Relaxed surfaces of Ba2PtPd3Tl2In2 (C2)

Miller indices refer to the conventional cell with roughly a = 7.0 Å, b = 6.8 Å, c = 10.8 Å, beta = 93.0°. A slab's termination, or an adsorbate's site, needn't be the most stable one. Unless it was free, the lattice is the bulk crystal's, which may come from another functional.

A (10-1) slab (8 Ba, 8 In, 12 Pd, 4 Pt and 8 Tl atoms), relaxed in r2SCAN:
40
Lattice="6.9819 0 0 0 12.4117 0 0 0 25.9909" pbc="T T F"
In 1.754 0.18 8.156
Pd 1.745 5.811 8.186
Tl 3.482 7.937 8.439
Tl 0.016 7.956 8.402
Ba 5.222 4.563 8.573
Ba 5.215 11.17 8.559
Pt 3.843 1.637 9.032
Pd 6.608 1.643 8.974
In 1.729 3.3 9.06
Pd 1.742 10.103 9.188
Pd 5.245 7.265 10.737
In 5.266 1.475 11.287
Ba 1.737 6.227 11.282
Tl 6.963 9.521 11.349
Pd 3.189 3.246 11.44
Tl 3.504 9.515 11.351
Pt 0.336 3.256 11.457
Ba 1.756 0.307 11.762
In 5.244 4.921 12.189
Pd 5.236 11.474 12.439
Pd 1.745 9.291 13.552
In 1.753 3.432 13.801
Ba 5.247 8.046 14.229
Pt 3.827 5.097 14.534
Pd 6.68 5.107 14.551
Tl 0.013 11.25 14.64
Tl 3.472 11.244 14.642
Ba 5.228 2.126 14.709
In 1.775 6.878 14.704
Pd 1.754 1.088 15.253
Pd 5.233 10.661 16.803
In 5.22 5.053 16.93
Pt 0.352 6.716 16.959
Pd 3.117 6.71 17.017
Ba 1.731 3.79 17.418
Ba 1.725 9.594 17.432
Tl 3.507 0.398 17.589
Tl 6.973 0.416 17.552
Pd 5.236 2.542 17.805
In 5.245 8.173 17.835

A (110) slab (6 Ba, 6 In, 9 Pd, 3 Pt and 6 Tl atoms), relaxed in r2SCAN with the first 10 atoms held:
30
Lattice="4.8467 0 0 0.3863 10.7784 0 0 0 28.2659" pbc="T T F"
In 3.008 0.813 12.74
Pd 2.987 3.523 12.857
Tl 0.565 5.028 12.928
Ba 3.003 7.827 12.993
Pt 0.976 10.41 13.138
Pd 3.05 10.336 15.134
Ba 0.618 2.14 15.26
Tl 3.06 4.939 15.329
Pd 0.641 6.445 15.404
In 0.626 9.154 15.526
In 2.694 1.048 7.824
Tl 0.44 5.085 7.97
Pd 2.846 3.704 8.202
Ba 2.904 8.106 8.238
Pt 0.636 10.711 8.455
Pd 2.925 10.511 10.261
Ba 0.406 2.323 10.418
Tl 2.883 5.186 10.513
Pd 0.464 6.63 10.487
In 0.491 9.315 10.717
In 3.133 0.606 17.566
Tl 0.73 4.765 17.724
Pd 3.149 3.303 17.758
Ba 3.206 7.621 17.811
Pt 1.094 10.202 18.057
Pd 3.41 9.968 19.834
Ba 0.712 1.905 19.964
Pd 0.761 6.22 20.055
Tl 3.168 4.864 20.274
In 0.964 8.854 20.44

A (111) slab (6 Ba, 6 In, 9 Pd, 3 Pt and 6 Tl atoms), relaxed in r2SCAN with the first 12 atoms held:
30
Lattice="4.8467 0 0 0.2041 11.9799 0 0 0 28.6397" pbc="T T F"
Ba 0.822 9.082 12.031
Ba 3.003 3.22 12.255
Tl 3.264 11.614 13.224
Pt 0.976 5.524 13.43
In 3.395 6.766 13.543
Pd 0.641 0.981 13.901
Pd 3.374 9.197 14.745
In 0.626 3.411 15.107
Pd 3.05 4.65 15.226
Tl 0.951 10.546 15.419
Ba 1.004 6.962 16.385
Ba 3.186 1.1 16.609
Ba 2.985 5.483 8.124
Tl 2.945 1.773 8.841
In 3.093 9.022 9.1
Pt 0.645 7.689 9.216
Pd 0.525 3.151 9.534
Pd 3.174 11.365 10.427
In 0.528 5.533 10.789
Pd 2.959 6.839 10.833
Tl 0.555 0.637 10.902
Tl 3.448 9.54 17.726
Pt 1.056 3.316 17.857
In 3.482 4.61 17.855
Pd 1.032 10.816 18.213
Pd 3.483 7.025 19.075
Pd 3.382 2.455 19.446
In 0.932 1.153 19.558
Tl 1.059 8.488 19.807
Ba 1.041 4.851 20.467
